Relaxed crystal structures

PtTi2O6 (P42/mnm), relaxed in r2SCAN+U:
{"group": "P4_2/mnm", "cell": {"a": 4.591, "c": 9.085}, "sites": [["Pt", "2a", 0, 0, 0], ["Ti", "4e", 0, 0, 0.3334], ["O", "4f", 0.3074, 0.3074, 0], ["O", "8j", 0.3045, 0.3045, 0.3288]]}

Ti3IrO8 (P-421m), relaxed in r2SCAN+U:
{"group": "P-42_1m", "cell": {"a": 4.602, "c": 11.978}, "sites": [["Ir", "2c", 0, 0.5, 0.188], ["Ti", "2c", 0, 0.5, 0.4375], ["Ti", "2c", 0, 0.5, 0.685], ["Ti", "2c", 0, 0.5, 0.9386], ["O", "4e", 0.3042, 0.8042, 0.1882], ["O", "4e", 0.305, 0.805, 0.4379], ["O", "4e", 0.3015, 0.8015, 0.6842], ["O", "4e", 0.3013, 0.8013, 0.9398]]}

PtTi5O12 (F222), relaxed in r2SCAN+U:
{"group": "F222", "cell": {"a": 5.412, "b": 16.249, "c": 9.504}, "sites": [["Pt", "4a", 0, 0, 0], ["Ti", "8f", 0, 0.3319, 0], ["Ti", "4c", 0.25, 0.25, 0.25], ["Ti", "8i", 0.25, 0.915, 0.25], ["O", "8g", 0, 0, 0.211], ["O", "16k", -0.001, 0.3328, 0.2083], ["O", "8h", 0.25, 0.25, 0.0429], ["O", "16k", 0.2538, 0.9142, 0.0406]]}

Ti5IrO12 (F222), relaxed in r2SCAN+U:
{"group": "F222", "cell": {"a": 5.406, "b": 16.246, "c": 9.527}, "sites": [["Ir", "4a", 0, 0, 0], ["Ti", "8f", 0, 0.3325, 0], ["Ti", "4c", 0.25, 0.25, 0.25], ["Ti", "8i", 0.25, 0.9136, 0.25], ["O", "8g", 0, 0, 0.2087], ["O", "16k", 0, 0.333, 0.2089], ["O", "8h", 0.25, 0.25, 0.0434], ["O", "16k", 0.2533, 0.9143, 0.0417]]}

Ti11IrO24 (C2), relaxed in r2SCAN+U:
{"group": "C2", "cell": {"a": 12.063, "b": 9.569, "c": 7.584, "beta": 108.32}, "sites": [["Ir", "2a", 0, -0.005, 0], ["Ti", "2b", 0, -0.0036, 0.5], ["Ti", "4c", 0.3339, 0.002, 0.1673], ["Ti", "4c", 0.3332, -0.0011, 0.6662], ["Ti", "4c", 0.0019, 0.2504, 0.2518], ["Ti", "4c", 0.3331, 0.2504, 0.4175], ["Ti", "4c", 0.3263, 0.2493, 0.9121], ["O", "2a", 0, 0.2084, 0], ["O", "2a", 0, 0.7944, 0], ["O", "2b", 0, 0.205, 0.5], ["O", "2b", 0, 0.792, 0.5], ["O", "4c", 0.3335, 0.2076, 0.1667], ["O", "4c", 0.3343, 0.7905, 0.1683], ["O", "4c", 0.3334, 0.2079, 0.6667], ["O", "4c", 0.3327, 0.7907, 0.6652], ["O", "4c", 0.0005, 0.038, 0.253], ["O", "4c", 0.0009, 0.454, 0.2492], ["O", "4c", 0.3364, 0.0428, 0.4193], ["O", "4c", 0.3319, 0.4563, 0.4157], ["O", "4c", 0.3354, 0.0436, 0.9166], ["O", "4c", 0.327, 0.4584, 0.9137]]}

Ti15IrO32 (C2), relaxed in r2SCAN+U:
{"group": "C2", "cell": {"a": 12.009, "b": 9.577, "c": 10.742, "beta": 116.56}, "sites": [["Ir", "2a", 0, 1.0007, 0], ["Ti", "2b", 0, -0.0006, 0.5], ["Ti", "4c", 0.2502, 0.0037, 0.8741], ["Ti", "4c", 0.2503, 0.9963, 0.3762], ["Ti", "4c", 0.4999, 0, 0.2509], ["Ti", "4c", 0.1263, 0.2517, 0.1882], ["Ti", "4c", 0.1237, 0.2499, 0.6871], ["Ti", "4c", 0.3753, 0.2494, 0.064], ["Ti", "4c", 0.3748, 0.2489, 0.5614], ["O", "2a", 0, 0.2127, 0], ["O", "2a", 0, 0.7889, 0], ["O", "2b", 0, 0.2068, 0.5], ["O", "2b", 0, 0.7916, 0.5], ["O", "4c", 0.2495, 0.2087, 0.8745], ["O", "4c", 0.2485, 0.7946, 0.8746], ["O", "4c", 0.2501, 0.2053, 0.3737], ["O", "4c", 0.251, 0.7913, 0.3767], ["O", "4c", 0.5003, 0.2078, 0.2514], ["O", "4c", 0.5011, 0.7922, 0.2514], ["O", "4c", 0.1271, 0.0372, 0.1908], ["O", "4c", 0.1244, 0.4564, 0.1876], ["O", "4c", 0.1251, 0.0428, 0.6867], ["O", "4c", 0.1242, 0.4566, 0.6869], ["O", "4c", 0.3764, 0.045, 0.0627], ["O", "4c", 0.3725, 0.4639, 0.0632], ["O", "4c", 0.3751, 0.042, 0.5632], ["O", "4c", 0.3747, 0.456, 0.5611]]}

Ti11IrO24 (C2), relaxed in r2SCAN+U:
{"group": "C2", "cell": {"a": 16.157, "b": 9.567, "c": 5.378, "beta": 90.39}, "sites": [["Ir", "2a", 0, 0.995, 0], ["Ti", "2b", 0, 0.4992, 0.5], ["Ti", "4c", 0.1676, 0.0013, 0.4994], ["Ti", "4c", 0.3333, -0.0003, 0.0005], ["Ti", "4c", 0.0829, 0.2513, 0.2508], ["Ti", "4c", 0.2489, 0.2504, 0.756], ["Ti", "4c", 0.4131, 0.2501, 0.2618], ["O", "2a", 0, 0.2091, 0], ["O", "2a", 0, 0.7942, 0], ["O", "2b", 0, 0.7085, 0.5], ["O", "2b", 0, 0.2922, 0.5], ["O", "4c", 0.1659, 0.2068, 0.5013], ["O", "4c", 0.1675, 0.7913, 0.4957], ["O", "4c", 0.333, 0.208, 0.0027], ["O", "4c", 0.3331, 0.7919, -0.0029], ["O", "4c", 0.0857, 0.0401, 0.248], ["O", "4c", 0.0823, 0.4563, 0.2483], ["O", "4c", 0.252, 0.0431, 0.7489], ["O", "4c", 0.248, 0.4565, 0.7508], ["O", "4c", 0.4168, 0.043, 0.2514], ["O", "4c", 0.4127, 0.4571, 0.2566]]}

Ti11OsO24 (C222), relaxed in r2SCAN+U:
{"group": "C222", "cell": {"a": 9.564, "b": 16.162, "c": 5.379}, "sites": [["Ti", "2a", 0, 0, 0], ["Ti", "4g", 0, 0.3327, 0], ["Ti", "4h", 0, 0.1669, 0.5], ["Ti", "4k", 0.25, 0.25, 0.2559], ["Ti", "8l", 0.2491, 0.0852, 0.7571], ["Os", "2c", 0.5, 0, 0.5], ["O", "4e", 0.2084, 0, 0], ["O", "4f", 0.2947, 0, 0.5], ["O", "8l", 0.042, 0.4138, 0.7523], ["O", "8l", 0.0432, 0.0828, 0.7501], ["O", "8l", 0.0433, 0.2482, 0.2504], ["O", "8l", 0.2082, 0.1668, 0.5028], ["O", "8l", 0.2082, 0.3333, 0.0031]]}

Ti11IrO24 (P2), relaxed in r2SCAN+U:
{"group": "P2", "cell": {"a": 6.692, "b": 5.513, "c": 10.365, "beta": 103.87}, "sites": [["Ir", "1a", 0, 0.1488, 0], ["Ti", "2e", 0.3299, 0.1705, 0.6664], ["Ti", "1b", 0, 0.829, 0.5], ["Ti", "2e", 0.339, 0.8273, 0.1701], ["Ti", "1d", 0.5, 0.67, 0.5], ["Ti", "2e", 0.1636, 0.6642, 0.8312], ["Ti", "1c", 0.5, 0.3253, 0], ["Ti", "2e", 0.8291, 0.3281, 0.6657], ["O", "2e", 0.2024, 0.3862, 0.9657], ["O", "2e", 0.533, 0.3831, 0.6314], ["O", "2e", 0.8713, 0.382, 0.2993], ["O", "2e", 0.5245, 0.1174, 0.1471], ["O", "2e", 0.8469, 0.1212, 0.8081], ["O", "2e", 0.1897, 0.1185, 0.4812], ["O", "2e", 0.5387, 0.618, 0.1324], ["O", "2e", 0.8675, 0.6201, 0.7987], ["O", "2e", 0.2038, 0.62, 0.4658], ["O", "2e", 0.1919, 0.8837, 0.9798], ["O", "2e", 0.521, 0.8816, 0.6469], ["O", "2e", 0.8568, 0.8813, 0.314]]}
